Relaxed structures from a DFT study of P on S's site in free-standing monolayer SnS (puckered)

They can include metastable forms and reference structures, such as a clean host or a free molecule. Learned potentials proposed many of the starting structures, and made any amorphous part.

A slab (PS49Sn50, charge +2, net moment 1 μB), relaxed in HSE06:
100
Lattice="19.8228 0 0 0 22.1929 0 0 0 19" pbc="T T F"
S 2.051 20.51 7.682
Sn 4.123 0.145 7.834
Sn 15.721 0.144 7.932
Sn 19.817 0.158 7.855
Sn 19.776 17.53 7.865
Sn 7.998 0.006 8.047
S 17.778 20.602 8.017
Sn 0.038 4.521 8.125
Sn 3.94 17.742 8.113
Sn 15.849 17.756 8.133
Sn 11.851 22.183 8.066
Sn 3.955 4.497 8.178
Sn 7.932 4.492 8.197
Sn 11.858 4.504 8.214
Sn 15.843 4.481 8.17
Sn 19.814 13.199 8.235
Sn 11.883 17.743 8.215
Sn 7.908 17.767 8.236
Sn 0.005 8.879 8.275
Sn 3.988 8.889 8.291
Sn 15.854 8.876 8.317
Sn 3.984 13.241 8.294
Sn 15.826 13.26 8.3
S 17.908 2.698 8.422
Sn 11.912 8.82 8.389
Sn 7.933 8.879 8.351
Sn 7.951 13.296 8.386
Sn 11.891 13.325 8.381
S 5.964 20.519 8.401
S 1.958 2.722 8.492
S 5.932 2.725 8.479
S 13.857 2.756 8.525
S 1.978 15.99 8.531
S 17.816 15.961 8.546
S 9.911 20.43 8.523
S 13.87 20.505 8.454
S 9.902 2.744 8.56
S 2.003 7.149 8.646
S 17.818 7.133 8.65
S 13.924 7.032 8.714
S 5.96 7.127 8.687
S 9.911 7.104 8.728
S 1.989 11.507 8.693
S 17.818 11.514 8.695
S 9.887 16.041 8.696
S 13.916 16.049 8.667
S 5.861 16.085 8.733
S 5.98 11.545 8.764
S 9.933 11.569 8.807
S 13.837 11.561 8.779
Sn 1.785 20.158 10.057
S 19.805 18.459 10.327
S 3.899 0.397 10.407
S 15.911 0.526 10.503
Sn 17.924 20.288 10.475
S 7.903 0.474 10.588
S 11.872 0.476 10.6
S 16.018 18.488 10.626
S 3.652 18.678 10.616
P 0.292 22.121 10.551
S 3.947 4.849 10.728
S 0.017 4.906 10.678
S -0.001 13.776 10.749
S 11.937 18.316 10.719
S 7.851 18.37 10.725
S 15.993 4.693 10.761
S 7.887 4.82 10.758
S 11.894 4.851 10.789
S 3.97 9.314 10.836
S 19.812 9.291 10.817
S 3.921 13.79 10.813
S 15.884 13.819 10.819
Sn 17.673 2.457 10.925
S 11.929 9.24 10.928
S 7.943 9.307 10.896
S 15.852 9.321 10.854
S 7.902 13.867 10.904
S 11.908 13.904 10.895
Sn 1.998 2.107 10.989
Sn 5.909 2.185 10.977
Sn 13.816 2.196 11.032
Sn 13.898 20.108 11.008
Sn 5.938 20.252 10.97
Sn 9.891 2.207 11.07
Sn 1.946 15.517 11.089
Sn 17.855 15.526 11.101
Sn 9.91 20.026 11.082
Sn 13.873 6.541 11.211
Sn 2 6.622 11.164
Sn 5.919 6.574 11.199
Sn 9.863 6.561 11.239
Sn 17.902 6.621 11.161
Sn 1.978 11.033 11.229
Sn 17.843 11.046 11.232
Sn 5.906 15.531 11.247
Sn 9.907 15.636 11.235
Sn 13.904 15.598 11.204
Sn 5.944 11.039 11.287
Sn 9.934 11.003 11.318
Sn 13.886 11.038 11.296

A slab (PS49Sn50, charge +2, net moment 3 μB), relaxed in HSE06:
100
Lattice="19.8228 0 0 0 22.1929 0 0 0 19" pbc="T T F"
Sn 0.001 0.076 7.737
Sn 4.098 0.045 7.827
Sn 15.726 0.045 7.828
Sn 0.001 4.551 7.918
Sn 4.039 4.527 8.002
Sn 15.787 4.527 8.002
Sn 0.001 17.659 8.042
Sn 7.98 22.17 8.002
Sn 11.844 22.17 8.003
S 1.986 2.737 8.139
S 17.84 2.737 8.14
Sn 7.966 4.498 8.07
Sn 11.859 4.499 8.07
S 2.013 20.549 8.063
S 17.811 20.549 8.064
Sn 0.002 8.893 8.215
Sn 3.956 8.887 8.246
Sn 15.87 8.888 8.245
Sn 3.96 17.732 8.152
Sn 7.928 17.715 8.207
Sn 11.897 17.715 8.207
Sn 15.865 17.732 8.153
Sn 7.921 8.886 8.294
Sn 11.905 8.886 8.293
Sn 0.002 13.251 8.265
Sn 3.968 13.271 8.298
Sn 15.858 13.271 8.298
S 5.97 2.748 8.37
S 9.913 2.745 8.445
S 13.855 2.748 8.371
Sn 7.927 13.295 8.356
Sn 11.899 13.295 8.356
S 5.965 20.474 8.413
S 13.859 20.474 8.414
S 1.971 7.109 8.548
S 17.856 7.11 8.548
S 9.912 20.419 8.483
S 5.923 7.11 8.595
S 9.913 7.143 8.621
S 13.904 7.111 8.594
S 1.969 16.018 8.615
S 17.856 16.018 8.615
S 1.987 11.529 8.684
S 5.948 11.542 8.73
S 13.878 11.542 8.73
S 17.84 11.53 8.684
S 5.905 16.027 8.682
S 9.913 15.996 8.68
S 13.921 16.027 8.682
S 9.913 11.551 8.751
P 0.001 0.333 10.423
S 3.932 0.529 10.385
S 15.892 0.53 10.386
S 7.925 0.513 10.521
S 11.899 0.513 10.521
S 0.001 4.714 10.496
S 0.001 18.527 10.523
Sn 1.963 2.164 10.563
Sn 17.863 2.164 10.564
S 3.889 4.745 10.575
S 15.937 4.746 10.575
S 7.908 4.855 10.636
S 11.918 4.855 10.636
S 3.833 18.493 10.641
S 15.992 18.493 10.642
Sn 1.921 20.256 10.559
Sn 17.904 20.256 10.559
S 7.892 18.321 10.705
S 11.932 18.321 10.706
S 0.002 9.269 10.76
S 3.943 9.262 10.792
S 7.912 9.262 10.843
S 11.914 9.262 10.842
S 15.883 9.263 10.792
S 0.002 13.777 10.788
S 3.936 13.797 10.822
S 15.89 13.797 10.822
Sn 5.981 2.275 10.896
Sn 13.843 2.275 10.896
S 7.91 13.826 10.877
S 11.916 13.826 10.877
Sn 9.912 2.23 10.971
Sn 1.95 6.507 11.038
Sn 17.876 6.507 11.037
Sn 9.912 20.035 11.041
Sn 5.951 20.115 10.981
Sn 13.874 20.115 10.981
Sn 5.905 6.536 11.09
Sn 13.922 6.536 11.09
Sn 9.913 6.581 11.125
Sn 1.969 11.004 11.208
Sn 5.919 10.998 11.245
Sn 13.908 10.998 11.245
Sn 17.857 11.004 11.207
Sn 1.967 15.518 11.157
Sn 5.925 15.539 11.212
Sn 13.901 15.539 11.212
Sn 17.859 15.518 11.157
Sn 9.913 15.568 11.218
Sn 9.913 10.991 11.263

A slab (PS49Sn50, charge +1, net moment 2 μB), relaxed in HSE06:
100
Lattice="19.8228 0 0 0 22.1929 0 0 0 19" pbc="T T F"
Sn 4.074 0.033 7.863
Sn 19.779 0.002 7.85
Sn 4.033 4.525 7.988
Sn 19.743 4.483 8.022
Sn 19.81 17.684 8.042
Sn 7.99 22.189 8.027
Sn 15.819 22.182 8.031
S 1.989 2.737 8.124
Sn 15.861 4.423 8.13
Sn 7.992 4.469 8.062
Sn 11.922 4.455 8.117
Sn 3.95 17.741 8.108
Sn 7.916 17.723 8.15
Sn 15.846 17.717 8.129
S 2.006 20.506 8.09
Sn 11.901 22.155 8.073
Sn 3.961 8.877 8.165
Sn 7.935 8.87 8.206
Sn 11.907 8.874 8.216
Sn 15.871 8.864 8.212
Sn 19.82 8.87 8.175
Sn -0.002 13.265 8.188
Sn 3.966 13.273 8.193
Sn 7.919 13.296 8.236
Sn 15.856 13.28 8.219
Sn 11.882 17.71 8.155
Sn 11.889 13.296 8.251
S 17.823 20.447 8.333
S 5.974 2.734 8.356
S 5.967 20.481 8.403
S 9.942 2.717 8.461
S 13.889 2.695 8.488
S 17.852 2.671 8.476
S 1.982 7.117 8.506
S 5.937 7.11 8.526
S 1.98 16.003 8.522
S 17.852 15.996 8.55
S 9.918 20.428 8.482
S 13.875 20.424 8.481
S 9.92 7.126 8.563
S 13.888 7.128 8.569
S 17.857 7.105 8.559
S 1.985 11.536 8.585
S 5.949 11.544 8.608
S 17.838 11.543 8.607
S 9.896 11.558 8.632
S 13.876 11.55 8.633
S 5.907 16.023 8.587
S 9.89 15.989 8.587
S 13.875 15.983 8.577
S 3.948 0.513 10.423
P 0.046 0.338 10.473
S 7.928 0.513 10.542
Sn 1.946 2.078 10.506
S 3.924 4.783 10.547
S 0.038 18.379 10.544
S 15.875 0.441 10.573
S 11.901 0.469 10.595
S 0.058 4.781 10.572
S 7.915 4.858 10.612
S 15.89 18.274 10.638
S 3.843 18.441 10.608
Sn 1.857 20.195 10.575
S 11.91 4.879 10.657
S 15.879 4.863 10.664
S 0.011 9.304 10.708
S 3.96 9.299 10.7
S 7.913 9.289 10.741
S 15.876 9.299 10.746
S 0.01 13.781 10.706
S 3.945 13.785 10.713
S 15.875 13.801 10.741
S 11.883 18.245 10.668
S 7.878 18.286 10.656
S 11.891 9.312 10.753
S 7.897 13.81 10.759
S 11.887 13.802 10.77
Sn 5.986 2.289 10.881
Sn 17.829 20.068 10.874
Sn 17.847 2.135 11.003
Sn 9.932 2.217 10.984
Sn 13.882 2.189 11.007
Sn 1.986 6.552 11.01
Sn 5.915 6.559 11.028
Sn 9.9 19.992 11.02
Sn 13.872 19.983 11.019
Sn 5.928 20.066 10.955
Sn 17.884 6.548 11.063
Sn 9.918 6.598 11.074
Sn 13.898 6.607 11.085
Sn 1.985 11.039 11.11
Sn 5.93 11.031 11.126
Sn 9.896 11.034 11.147
Sn 13.889 11.035 11.15
Sn 17.86 11.038 11.128
Sn 1.976 15.529 11.059
Sn 5.919 15.527 11.109
Sn 9.898 15.544 11.119
Sn 13.877 15.539 11.109
Sn 17.85 15.517 11.082

A slab (PS49Sn50, net moment 1 μB), relaxed in HSE06:
100
Lattice="19.8228 0 0 0 22.1929 0 0 0 19" pbc="T T F"
Sn 0.004 22.129 7.926
Sn 4.01 0.013 8.012
Sn 15.807 0.018 8.004
Sn 0.001 17.695 7.987
Sn 7.916 4.429 8.131
Sn 11.904 4.428 8.129
Sn 15.892 4.41 8.148
Sn 0 8.832 8.147
Sn 3.956 8.842 8.146
Sn 7.929 8.848 8.145
Sn 15.866 8.843 8.145
Sn 11.891 8.851 8.144
Sn 0 13.27 8.101
Sn 3.965 13.279 8.108
Sn 7.925 13.301 8.127
Sn 11.899 13.3 8.128
Sn 15.858 13.278 8.108
Sn 3.969 17.735 8.055
Sn 7.932 17.716 8.065
Sn 11.893 17.718 8.066
Sn 15.855 17.74 8.057
Sn 7.942 22.179 8.067
Sn 11.877 22.181 8.065
Sn 0.001 4.384 8.174
Sn 3.925 4.403 8.157
S 2.007 20.427 8.229
S 17.819 20.433 8.212
S 1.981 15.995 8.438
S 17.841 15.996 8.436
S 5.962 20.443 8.417
S 9.911 20.437 8.45
S 13.86 20.446 8.414
S 5.929 2.68 8.493
S 9.91 2.701 8.486
S 13.892 2.68 8.489
S 1.98 7.105 8.548
S 5.95 7.117 8.526
S 9.911 7.103 8.529
S 13.87 7.121 8.524
S 17.843 7.105 8.545
S 1.984 11.546 8.509
S 17.839 11.546 8.509
S 5.948 11.555 8.517
S 9.912 11.576 8.522
S 13.876 11.553 8.517
S 5.94 15.995 8.472
S 9.914 15.979 8.469
S 13.887 16 8.475
S 1.97 2.651 8.567
S 17.847 2.659 8.554
P 19.815 0.316 10.482
S 19.82 18.298 10.492
S 3.974 0.369 10.558
S 15.851 0.368 10.551
S 7.931 0.457 10.592
S 11.891 0.457 10.591
S 0 13.795 10.611
S 3.953 13.803 10.623
S 7.92 13.81 10.644
S 11.907 13.809 10.645
S 15.87 13.802 10.622
S 7.924 18.216 10.576
S 11.902 18.219 10.577
S 3.913 18.287 10.564
S 15.919 18.301 10.567
S -0.001 4.87 10.689
S 3.97 4.894 10.669
S 7.919 4.874 10.658
S 11.903 4.874 10.656
S 15.849 4.897 10.662
S 0 9.342 10.663
S 3.966 9.341 10.664
S 7.934 9.346 10.663
S 11.887 9.346 10.662
S 15.858 9.339 10.663
Sn 1.91 20.093 10.746
Sn 17.925 20.104 10.722
Sn 5.928 19.967 10.948
Sn 13.896 19.974 10.947
Sn 5.928 2.152 10.999
Sn 9.91 2.193 11
Sn 13.894 2.152 10.995
Sn 5.938 6.623 11.047
Sn 9.911 6.602 11.046
Sn 13.882 6.625 11.045
Sn 1.981 11.076 11.034
Sn 5.947 11.076 11.038
Sn 9.911 11.085 11.041
Sn 13.876 11.074 11.038
Sn 17.841 11.076 11.034
Sn 1.979 15.539 10.968
Sn 5.938 15.545 10.997
Sn 9.912 15.546 11
Sn 13.887 15.544 10.998
Sn 17.844 15.541 10.967
Sn 9.912 19.941 10.971
Sn 1.966 2.03 11.074
Sn 17.849 2.042 11.062
Sn 1.976 6.604 11.07
Sn 17.844 6.604 11.067

A slab (PS49Sn50, net moment 1 μB), relaxed in HSE06:
100
Lattice="19.8228 0 0 0 22.1929 0 0 0 19" pbc="T T F"
Sn 0.072 4.429 7.986
Sn 3.978 4.415 8.042
Sn 11.859 4.439 8.025
Sn 15.82 4.468 7.988
Sn 15.834 22.119 7.991
Sn 7.912 4.421 8.057
Sn 0.004 8.864 8.078
Sn 3.955 8.864 8.093
Sn 7.93 8.887 8.081
Sn 11.899 8.869 8.088
Sn 15.871 8.87 8.072
Sn 0.001 13.307 8.105
Sn 3.959 13.301 8.112
Sn 7.927 13.286 8.116
Sn 11.899 13.298 8.101
Sn 15.864 13.304 8.097
Sn 3.967 17.742 8.111
Sn 7.931 17.723 8.101
Sn 11.886 17.703 8.088
Sn 15.849 17.72 8.082
Sn 0.002 17.752 8.097
Sn 3.965 22.141 8.068
Sn 0.008 22.167 8.054
Sn 7.923 22.158 8.073
Sn 11.882 22.172 8.062
S 17.84 2.691 8.189
S 2.008 2.684 8.415
S 5.947 2.677 8.447
S 9.898 2.693 8.431
S 13.859 2.716 8.373
S 13.894 7.117 8.437
S 17.847 7.121 8.431
S 17.805 20.419 8.41
S 1.967 7.111 8.455
S 9.914 7.141 8.451
S 5.951 7.153 8.451
S 9.916 11.547 8.483
S 1.981 11.567 8.49
S 5.934 11.551 8.491
S 13.886 11.564 8.478
S 17.845 11.565 8.479
S 1.979 16.011 8.496
S 5.954 15.99 8.489
S 9.907 15.975 8.49
S 13.857 15.965 8.466
S 17.848 16.006 8.481
S 1.992 20.41 8.472
S 5.955 20.413 8.472
S 9.915 20.434 8.466
S 13.862 20.429 8.459
S 15.868 0.533 10.521
S 15.89 4.834 10.528
S 19.791 4.811 10.526
P 0.022 0.354 10.648
S 3.964 0.442 10.586
S 7.928 0.47 10.588
S 11.905 0.507 10.569
Sn 17.934 2.033 10.591
S 3.979 4.917 10.562
S 7.926 4.913 10.575
S 11.901 4.9 10.554
S 3.948 9.317 10.62
S 7.933 9.337 10.611
S 11.913 9.322 10.612
S 15.866 9.326 10.596
S 19.818 9.331 10.602
S 3.961 13.786 10.633
S 7.927 13.758 10.636
S 11.895 13.763 10.623
S 15.864 13.787 10.617
S 19.821 13.785 10.625
S 3.977 18.213 10.629
S 7.943 18.22 10.62
S 11.893 18.209 10.608
S 15.839 18.198 10.589
S 19.811 18.268 10.618
Sn 13.859 2.286 10.902
Sn 13.905 6.603 10.947
Sn 17.853 6.574 10.937
Sn 1.959 2.156 10.96
Sn 5.925 2.19 10.971
Sn 9.903 2.214 10.957
Sn 1.965 6.574 10.964
Sn 9.907 6.638 10.966
Sn 5.943 6.652 10.969
Sn 1.972 11.062 11.006
Sn 5.937 11.055 11.008
Sn 9.924 11.065 11.001
Sn 13.891 11.064 10.995
Sn 17.843 11.065 10.996
Sn 1.979 15.519 11.014
Sn 5.948 15.516 11.01
Sn 9.913 15.49 11.012
Sn 13.879 15.52 10.993
Sn 17.837 15.529 11.003
Sn 13.882 19.914 10.98
Sn 1.982 19.977 11.005
Sn 5.951 19.951 10.998
Sn 9.916 19.958 10.988
Sn 17.856 20.026 10.959

A slab (PS49Sn50, charge -1), relaxed in r2SCAN+rVV10:
100
Lattice="19.7938 0 0 0 21.7673 0 0 0 19" pbc="T T F"
Sn 3.921 4.312 8.035
Sn 7.904 4.35 8.017
Sn 15.871 4.317 8.04
Sn 11.891 4.35 8.018
Sn 0 8.694 8.025
Sn 3.947 8.704 8.015
Sn 7.914 8.718 7.999
Sn 11.878 8.72 8.001
Sn 15.848 8.703 8.018
Sn 0 13.085 8.009
Sn 3.951 13.077 7.995
Sn 7.914 13.065 7.981
Sn 11.883 13.064 7.982
Sn 15.843 13.077 7.998
Sn 3.961 17.424 7.985
Sn 7.921 17.385 7.967
Sn 11.877 17.386 7.969
Sn 15.832 17.425 7.991
Sn -0.001 17.455 8.004
Sn -0.001 21.719 7.986
Sn 3.955 21.726 7.993
Sn 15.839 21.724 8
Sn 7.915 21.76 8.002
Sn 11.881 21.759 8.004
Sn -0.001 4.275 8.058
S 5.934 2.61 8.445
S 9.898 2.631 8.434
S 13.861 2.612 8.449
S 5.94 6.991 8.432
S 9.897 6.985 8.431
S 13.854 6.991 8.436
S 1.975 11.344 8.435
S 5.924 11.338 8.419
S 9.898 11.33 8.416
S 13.872 11.335 8.422
S 17.82 11.344 8.436
S 9.899 15.648 8.399
S 13.836 15.648 8.395
S 1.97 15.699 8.419
S 5.958 15.65 8.392
S 17.824 15.699 8.421
S 2.026 19.97 8.414
S 5.963 20.01 8.411
S 9.898 20.03 8.413
S 13.832 20.009 8.418
S 17.769 19.968 8.418
S 1.983 2.575 8.501
S 17.81 2.58 8.504
S 1.975 6.97 8.454
S 17.821 6.968 8.457
P 0 0.228 10.543
S 3.985 0.372 10.525
S 7.922 0.439 10.527
S 11.872 0.439 10.529
S 15.81 0.374 10.53
S 3.974 4.807 10.548
S 7.915 4.805 10.538
S 11.878 4.806 10.539
S 0.001 9.168 10.546
S 3.957 9.167 10.537
S 7.917 9.176 10.521
S 11.877 9.175 10.523
S 15.84 9.166 10.54
S 0.001 13.535 10.53
S 3.954 13.532 10.517
S 7.916 13.499 10.505
S 11.879 13.497 10.506
S 15.842 13.531 10.52
S 3.99 17.819 10.498
S 7.934 17.826 10.491
S 11.861 17.825 10.493
S 15.805 17.815 10.504
S 0.002 17.89 10.534
S 0.002 4.77 10.577
S 15.82 4.808 10.554
Sn 5.937 10.904 10.946
Sn 9.896 10.912 10.944
Sn 13.857 10.903 10.948
Sn 9.899 15.223 10.931
Sn 1.984 15.28 10.947
Sn 5.935 15.268 10.926
Sn 13.861 15.269 10.928
Sn 17.81 15.28 10.948
Sn 5.923 19.542 10.939
Sn 13.876 19.538 10.945
Sn 9.899 19.563 10.933
Sn 1.912 1.994 11.029
Sn 17.886 1.995 11.033
Sn 5.909 2.141 10.966
Sn 13.882 2.142 10.969
Sn 9.897 2.168 10.957
Sn 1.974 6.498 10.98
Sn 5.927 6.538 10.959
Sn 9.895 6.535 10.955
Sn 13.864 6.54 10.963
Sn 17.821 6.498 10.983
Sn 1.978 10.901 10.959
Sn 17.818 10.901 10.96
Sn 1.922 19.679 10.967
Sn 17.886 19.69 10.971

A slab (PS49Sn50, charge -1), relaxed in HSE06:
100
Lattice="19.8228 0 0 0 22.1929 0 0 0 19" pbc="T T F"
Sn 7.924 8.864 8.046
Sn 11.9 8.865 8.047
Sn 0 13.319 8.047
Sn 3.954 13.305 8.032
Sn 7.923 13.286 8.015
Sn 11.901 13.287 8.016
Sn 15.869 13.307 8.033
Sn 3.973 17.742 8.023
Sn 7.936 17.681 7.988
Sn 11.888 17.681 7.988
Sn 15.849 17.743 8.023
Sn 0 17.78 8.033
Sn 0 22.124 8.009
Sn 3.976 22.117 8.019
Sn 15.848 22.117 8.019
Sn 7.932 22.163 8.036
Sn 11.893 22.163 8.036
Sn 0 4.33 8.105
Sn 3.92 4.375 8.086
Sn 7.911 4.419 8.063
Sn 11.912 4.418 8.063
Sn 15.902 4.375 8.084
Sn 0 8.84 8.072
Sn 3.945 8.848 8.062
Sn 15.877 8.849 8.063
S 5.937 2.676 8.441
S 9.911 2.701 8.425
S 13.886 2.674 8.441
S 5.941 7.133 8.433
S 9.912 7.131 8.43
S 13.882 7.133 8.433
S 9.912 11.544 8.399
S 1.974 11.573 8.428
S 5.924 11.56 8.411
S 13.899 11.562 8.412
S 17.848 11.573 8.429
S 9.911 15.938 8.375
S 1.973 16.023 8.405
S 5.971 15.953 8.369
S 13.851 15.952 8.37
S 17.851 16.023 8.405
S 2.036 20.363 8.373
S 5.983 20.404 8.392
S 9.911 20.433 8.396
S 13.84 20.403 8.393
S 17.788 20.363 8.373
S 1.982 2.626 8.498
S 17.841 2.627 8.496
S 1.972 7.113 8.464
S 17.85 7.112 8.464
S 3.998 0.368 10.544
S 15.826 0.368 10.544
S 3.958 13.811 10.544
S 7.927 13.758 10.528
S 11.895 13.758 10.529
S 15.866 13.813 10.545
S 4.008 18.167 10.526
S 7.952 18.165 10.503
S 11.87 18.165 10.503
S 15.815 18.166 10.526
P 0 0.21 10.564
S 7.937 0.458 10.552
S 11.886 0.458 10.552
S 0 4.868 10.615
S 3.973 4.908 10.59
S 7.924 4.909 10.576
S 11.899 4.908 10.577
S 15.849 4.907 10.59
S 0 9.362 10.584
S 3.957 9.355 10.574
S 7.924 9.363 10.558
S 11.899 9.364 10.558
S 15.866 9.356 10.574
S 0 13.814 10.557
S 0.002 18.267 10.553
Sn 5.92 2.149 10.948
Sn 13.904 2.148 10.948
Sn 9.912 2.191 10.937
Sn 9.912 6.638 10.945
Sn 1.979 11.096 10.945
Sn 5.942 11.094 10.931
Sn 9.911 11.106 10.92
Sn 13.881 11.095 10.931
Sn 17.844 11.096 10.946
Sn 5.947 15.546 10.897
Sn 9.911 15.484 10.902
Sn 13.876 15.548 10.897
Sn 1.988 15.56 10.922
Sn 17.835 15.561 10.922
Sn 5.941 19.885 10.911
Sn 9.912 19.904 10.903
Sn 13.883 19.883 10.911
Sn 1.925 20.058 10.917
Sn 17.905 20.06 10.917
Sn 1.918 1.983 11.012
Sn 17.905 1.985 11.01
Sn 1.973 6.598 10.981
Sn 5.933 6.643 10.951
Sn 13.89 6.643 10.951
Sn 17.85 6.598 10.98

A slab (PS49Sn50, charge -2, net moment 1 μB), relaxed in r2SCAN+rVV10:
100
Lattice="19.7938 0 0 0 21.7673 0 0 0 19" pbc="T T F"
Sn 7.903 4.354 8.032
Sn 11.895 4.354 8.032
Sn 0.001 8.693 8.044
Sn 3.946 8.701 8.031
Sn 7.915 8.718 8.016
Sn 11.882 8.718 8.016
Sn 15.851 8.701 8.031
Sn 0.002 13.081 8.018
Sn 3.953 13.069 8.001
Sn 7.913 13.056 7.985
Sn 11.884 13.057 7.986
Sn 15.845 13.071 8.001
Sn 3.967 17.421 7.99
Sn 7.924 17.372 7.96
Sn 11.873 17.371 7.959
Sn 15.831 17.421 7.988
Sn 0.003 17.451 8
Sn 0.003 21.707 7.973
Sn 3.967 21.718 7.991
Sn 15.831 21.717 7.991
Sn 7.92 21.761 8.005
Sn 11.878 21.76 8.005
Sn 0.002 4.274 8.075
Sn 3.922 4.314 8.054
Sn 15.875 4.315 8.053
S 9.899 2.641 8.441
S 5.937 6.989 8.443
S 9.899 6.988 8.442
S 13.86 6.99 8.444
S 1.975 11.342 8.442
S 5.922 11.33 8.423
S 9.898 11.321 8.417
S 13.876 11.332 8.423
S 17.822 11.343 8.443
S 5.964 15.641 8.383
S 9.898 15.64 8.393
S 13.832 15.641 8.381
S 1.974 15.702 8.419
S 17.826 15.703 8.417
S 2.033 19.965 8.403
S 5.969 20.01 8.409
S 9.899 20.036 8.409
S 13.828 20.009 8.407
S 17.765 19.963 8.403
S 1.982 2.576 8.512
S 5.932 2.615 8.452
S 13.866 2.614 8.451
S 17.814 2.577 8.509
S 1.974 6.971 8.475
S 17.823 6.97 8.475
P 0.002 0.212 10.535
S 3.987 0.368 10.53
S 7.926 0.44 10.539
S 11.872 0.439 10.538
S 15.81 0.366 10.529
S 7.917 9.176 10.544
S 11.881 9.177 10.544
S 0.002 13.538 10.544
S 3.955 13.537 10.528
S 7.918 13.493 10.514
S 11.878 13.494 10.515
S 15.842 13.54 10.528
S 3.999 17.812 10.508
S 7.938 17.819 10.492
S 11.858 17.818 10.492
S 15.799 17.812 10.506
S 0.002 17.89 10.538
S 0.001 4.767 10.6
S 3.972 4.808 10.574
S 7.916 4.806 10.562
S 11.882 4.806 10.561
S 15.824 4.808 10.573
S 0.001 9.173 10.571
S 3.956 9.171 10.558
S 15.841 9.172 10.558
Sn 9.899 15.215 10.938
Sn 5.938 15.273 10.928
Sn 13.86 15.276 10.926
Sn 5.93 19.53 10.944
Sn 13.868 19.528 10.942
Sn 9.898 19.55 10.936
Sn 1.914 1.976 11.041
Sn 17.883 1.977 11.038
Sn 5.916 2.133 10.977
Sn 13.882 2.132 10.975
Sn 9.9 2.165 10.969
Sn 1.974 6.494 11.005
Sn 5.93 6.539 10.976
Sn 9.899 6.533 10.973
Sn 13.868 6.538 10.977
Sn 17.823 6.493 11.006
Sn 1.978 10.904 10.975
Sn 5.939 10.906 10.96
Sn 9.899 10.916 10.954
Sn 13.858 10.906 10.96
Sn 17.819 10.904 10.975
Sn 1.987 15.282 10.953
Sn 17.811 15.283 10.952
Sn 1.912 19.686 10.963
Sn 17.888 19.686 10.963

A slab (PS49Sn50, charge +2, net moment 1 μB), relaxed in HSE06:
100
Lattice="19.8228 0 0 0 22.1929 0 0 0 19" pbc="T T F"
Sn 19.375 0.412 7.581
Sn 15.582 0.121 8.036
S 17.679 20.67 8.114
Sn 0.126 4.446 8.189
Sn 15.654 4.577 8.203
Sn 15.914 8.812 8.238
Sn 0.015 13.209 8.237
Sn 15.886 13.228 8.231
Sn 0.076 17.618 8.178
Sn 15.903 17.751 8.16
Sn 11.78 22.137 8.203
Sn 4.006 4.424 8.346
Sn 7.891 4.395 8.297
Sn 11.73 4.514 8.264
Sn 0.04 8.822 8.261
Sn 3.978 8.844 8.292
Sn 11.867 8.808 8.302
Sn 7.866 8.888 8.316
Sn 3.97 13.242 8.296
Sn 7.996 13.204 8.328
Sn 11.949 13.26 8.288
Sn 4.016 17.604 8.334
Sn 7.964 17.703 8.306
Sn 11.927 17.727 8.267
Sn 7.936 22.148 8.345
Sn 4.091 0.161 8.447
S 18 2.548 8.372
S 13.733 2.825 8.591
S 14.006 6.918 8.637
S 17.861 7.07 8.616
S 17.854 11.476 8.637
S 17.889 15.99 8.586
S 13.808 20.454 8.555
S 5.931 2.615 8.747
S 2.049 2.656 8.655
S 9.86 2.7 8.714
S 2.023 7.082 8.676
S 5.94 7.115 8.741
S 9.856 7.16 8.699
S 10.036 11.42 8.694
S 1.991 11.498 8.691
S 5.976 11.536 8.726
S 13.89 11.509 8.66
S 2.013 15.893 8.672
S 5.974 15.905 8.697
S 9.933 15.99 8.693
S 13.958 16.028 8.652
S 9.881 20.366 8.688
S 5.923 20.467 8.758
S 1.86 20.776 9.011
P 0.55 22.131 9.962
S 15.78 0.601 10.584
S 16.065 18.471 10.647
Sn 18.031 20.264 10.612
S 11.861 0.446 10.726
S 16.089 4.56 10.746
S 0.028 4.876 10.721
S 19.793 18.276 10.679
S 7.889 4.89 10.82
S 11.821 5.004 10.814
S 12.043 9.121 10.847
S -0.001 9.261 10.795
S 3.964 9.315 10.828
S 15.884 9.291 10.766
S 3.967 13.717 10.839
S 15.9 13.737 10.75
S 19.804 13.719 10.767
S 11.968 13.799 10.81
S 7.939 18.181 10.838
S 11.981 18.217 10.793
S 7.941 0.44 10.879
Sn 17.667 2.418 10.906
S 3.962 4.849 10.876
S 7.939 9.361 10.86
S 8.025 13.682 10.851
S 3.987 18.117 10.862
S 4.027 0.522 10.978
Sn 13.763 2.25 11.113
Sn 17.883 6.557 11.139
Sn 17.858 15.492 11.131
Sn 13.947 20.03 11.099
Sn 1.922 2.016 11.162
Sn 9.905 2.165 11.241
Sn 1.991 6.615 11.21
Sn 9.806 6.671 11.244
Sn 13.723 6.763 11.172
Sn 1.967 11.014 11.225
Sn 9.948 11.007 11.218
Sn 13.953 11.024 11.184
Sn 17.868 11.029 11.177
Sn 1.97 15.409 11.208
Sn 5.997 15.409 11.234
Sn 9.975 15.504 11.219
Sn 13.948 15.511 11.171
Sn 9.968 19.904 11.225
Sn 6.023 2.257 11.314
Sn 5.912 6.614 11.27
Sn 5.92 11.071 11.263
Sn 5.994 19.908 11.269
Sn 2.024 19.732 11.419
